Relaxed structures: Nb4GaC3

The amount of Hf in Nb4GaC3 was varied, by putting it in place of one Nb atom (3-fold site) in cells of 48 and 16 atoms. In each cell the atoms and the lattice relaxed.

Nb4GaC3 (P63/mmc), relaxed in r2SCAN+SOC:
{"group": "P6_3/mmc", "cell": {"a": 3.151, "c": 23.967}, "sites": [["C", "2a", 0, 0, 0], ["C", "4f", "1/3", "2/3", 0.6095], ["Ga", "2c", "1/3", "2/3", 0.25], ["Nb", "4e", 0, 0, 0.1585], ["Nb", "4f", "1/3", "2/3", 0.0558]]}

Hf substituting for Nb (3-fold site) in Nb4GaC3 (P63/mmc), 4.17% Hf, relaxed in r2SCAN:
{"group": "P31m", "cell": {"a": 5.465, "c": 23.995}, "sites": [["C", "1a", 0, 0, 0.5004], ["C", "1a", 0, 0, 0.9987], ["C", "2b", "1/3", "2/3", 0.5004], ["C", "2b", "1/3", "2/3", 0.9993], ["C", "3c", 0, 0.3332, 0.89], ["C", "3c", 0, 0.3333, 0.6097], ["C", "3c", 0, 0.6664, 0.1085], ["C", "3c", 0, 0.6678, 0.3911], ["Ga", "3c", 0, 0.3475, 0.251], ["Ga", "3c", 0, 0.6664, 0.7498], ["Hf", "1a", 0, 0, 0.1616], ["Nb", "1a", 0, 0, 0.3412], ["Nb", "1a", 0, 0, 0.6586], ["Nb", "1a", 0, 0, 0.841], ["Nb", "2b", "1/3", "2/3", 0.1577], ["Nb", "2b", "1/3", "2/3", 0.3427], ["Nb", "2b", "1/3", "2/3", 0.6585], ["Nb", "2b", "1/3", "2/3", 0.8411], ["Nb", "3c", 0, 0.3317, 0.055], ["Nb", "3c", 0, 0.333, 0.4446], ["Nb", "3c", 0, 0.6667, 0.5562], ["Nb", "3c", 0, 0.6668, 0.9438]]}

Hf substituting for Nb (3-fold site) in Nb4GaC3 (P63/mmc), 4.17% Hf, relaxed in PBEsol:
{"group": "P31m", "cell": {"a": 5.424, "c": 23.868}, "sites": [["C", "1a", 0, 0, 0.0012], ["C", "1a", 0, 0, 0.4996], ["C", "2b", "1/3", "2/3", 0.0007], ["C", "2b", "1/3", "2/3", 0.4996], ["C", "3c", 0, 0.3332, 0.11], ["C", "3c", 0, 0.3333, 0.3904], ["C", "3c", 0, 0.6661, 0.8916], ["C", "3c", 0, 0.6677, 0.6088], ["Ga", "3c", 0, 0.3465, 0.749], ["Ga", "3c", 0, 0.6665, 0.2502], ["Hf", "1a", 0, 0, 0.8387], ["Nb", "1a", 0, 0, 0.1589], ["Nb", "1a", 0, 0, 0.3415], ["Nb", "1a", 0, 0, 0.6586], ["Nb", "2b", "1/3", "2/3", 0.1588], ["Nb", "2b", "1/3", "2/3", 0.3416], ["Nb", "2b", "1/3", "2/3", 0.6572], ["Nb", "2b", "1/3", "2/3", 0.8424], ["Nb", "3c", 0, 0.332, 0.9451], ["Nb", "3c", 0, 0.3331, 0.5552], ["Nb", "3c", 0, 0.6666, 0.444], ["Nb", "3c", 0, 0.6667, 0.0561]]}

Hf substituting for Nb (3-fold site) in Nb4GaC3 (P63/mmc), 4.17% Hf, relaxed in r2SCAN+SOC:
{"group": "P31m", "cell": {"a": 5.465, "c": 23.993}, "sites": [["C", "1a", 0, 0, 0.0013], ["C", "1a", 0, 0, 0.4996], ["C", "2b", "1/3", "2/3", 0.0007], ["C", "2b", "1/3", "2/3", 0.4996], ["C", "3c", 0, 0.3322, 0.6089], ["C", "3c", 0, 0.3335, 0.8915], ["C", "3c", 0, 0.6667, 0.3903], ["C", "3c", 0, 0.6668, 0.11], ["Ga", "3c", 0, 0.3336, 0.2502], ["Ga", "3c", 0, 0.6527, 0.7491], ["Hf", "1a", 0, 0, 0.8385], ["Nb", "1a", 0, 0, 0.159], ["Nb", "1a", 0, 0, 0.3414], ["Nb", "1a", 0, 0, 0.6588], ["Nb", "2b", "1/3", "2/3", 0.1589], ["Nb", "2b", "1/3", "2/3", 0.3415], ["Nb", "2b", "1/3", "2/3", 0.6573], ["Nb", "2b", "1/3", "2/3", 0.8423], ["Nb", "3c", 0, 0.3332, 0.0562], ["Nb", "3c", 0, 0.3333, 0.4438], ["Nb", "3c", 0, 0.667, 0.5554], ["Nb", "3c", 0, 0.6682, 0.9449]]}

Hf substituting for Nb (3-fold site) in Nb4GaC3 (P63/mmc), 4.17% Hf, relaxed in HSE06:
{"group": "P31m", "cell": {"a": 5.431, "c": 23.955}, "sites": [["C", "1a", 0, 0, 0.5004], ["C", "1a", 0, 0, 0.9986], ["C", "2b", "1/3", "2/3", 0.5004], ["C", "2b", "1/3", "2/3", 0.9992], ["C", "3c", 0, 0.3333, 0.8905], ["C", "3c", 0, 0.3333, 0.6092], ["C", "3c", 0, 0.6659, 0.1078], ["C", "3c", 0, 0.6678, 0.3918], ["Ga", "3c", 0, 0.3482, 0.2511], ["Ga", "3c", 0, 0.6662, 0.7498], ["Hf", "1a", 0, 0, 0.1611], ["Nb", "1a", 0, 0, 0.342], ["Nb", "1a", 0, 0, 0.6578], ["Nb", "1a", 0, 0, 0.8417], ["Nb", "2b", "1/3", "2/3", 0.1569], ["Nb", "2b", "1/3", "2/3", 0.3435], ["Nb", "2b", "1/3", "2/3", 0.6578], ["Nb", "2b", "1/3", "2/3", 0.8418], ["Nb", "3c", 0, 0.3314, 0.0548], ["Nb", "3c", 0, 0.3329, 0.4449], ["Nb", "3c", 0, 0.6667, 0.556], ["Nb", "3c", 0, 0.6668, 0.9439]]}

Hf substituting for Nb (3-fold site) in Nb4GaC3 (P63/mmc), 12.5% Hf, relaxed in r2SCAN:
16
Lattice="3.1623 0 0 -1.5811 2.7386 0 0 0 24.0882" pbc="T T T"
Nb 0 1.826 1.284
C 1.581 0.913 2.566
Hf 0 0 3.829
Ga 0 1.826 6.087
Nb 0 0 8.288
C 1.581 0.913 9.455
Nb 0 1.826 10.74
C 0 0 12.079
Nb 1.581 0.913 13.412
C 0 1.826 14.696
Nb 0 0 15.866
Ga 1.581 0.913 18.055
Nb 0 0 20.235
C 0 1.826 21.419
Nb 1.581 0.913 22.719
C 0 0 24.022

Hf substituting for Nb (3-fold site) in Nb4GaC3 (P63/mmc), 12.5% Hf, relaxed in PBEsol:
16
Lattice="3.1384 0 0 -1.5692 2.718 0 0 0 23.9645" pbc="T T T"
Nb 0 1.812 1.271
C 1.569 0.906 2.547
Hf 0 0 3.805
Ga 0 1.812 6.057
Nb 0 0 8.252
C 1.569 0.906 9.411
Nb 0 1.812 10.69
C 0 0 12.019
Nb 1.569 0.906 13.342
C 0 1.812 14.62
Nb 0 0 15.783
Ga 1.569 0.906 17.963
Nb 0 0 20.133
C 0 1.812 21.309
Nb 1.569 0.906 22.601
C 0 0 23.897

Hf substituting for Nb (3-fold site) in Nb4GaC3 (P63/mmc), 12.5% Hf, relaxed in r2SCAN+SOC:
16
Lattice="3.162 0 0 -1.581 2.7383 0 0 0 24.0852" pbc="T T T"
Nb 0 1.826 1.285
C 1.581 0.913 2.568
Hf 0 0 3.828
Ga 0 1.826 6.085
Nb 0 0 8.285
C 1.581 0.913 9.453
Nb 0 1.826 10.737
C 0 0 12.076
Nb 1.581 0.913 13.409
C 0 1.826 14.693
Nb 0 0 15.864
Ga 1.581 0.913 18.053
Nb 0 0 20.232
C 0 1.826 21.417
Nb 1.581 0.913 22.717
C 0 0 24.02

Hf substituting for Nb (3-fold site) in Nb4GaC3 (P63/mmc), 12.5% Hf, relaxed in HSE06:
16
Lattice="3.1438 0 0 -1.5719 2.7226 0 0 0 24.0576" pbc="T T T"
Nb 0 1.815 1.267
C 1.572 0.908 2.536
Hf 0 0 3.807
Ga 0 1.815 6.098
Nb 0 0 8.306
C 1.572 0.908 9.467
Nb 0 1.815 10.739
C 0 0 12.071
Nb 1.572 0.908 13.397
C 0 1.815 14.668
Nb 0 0 15.831
Ga 1.572 0.908 18.026
Nb 0 0 20.216
C 0 1.815 21.395
Nb 1.572 0.908 22.684
C 0 0 23.98
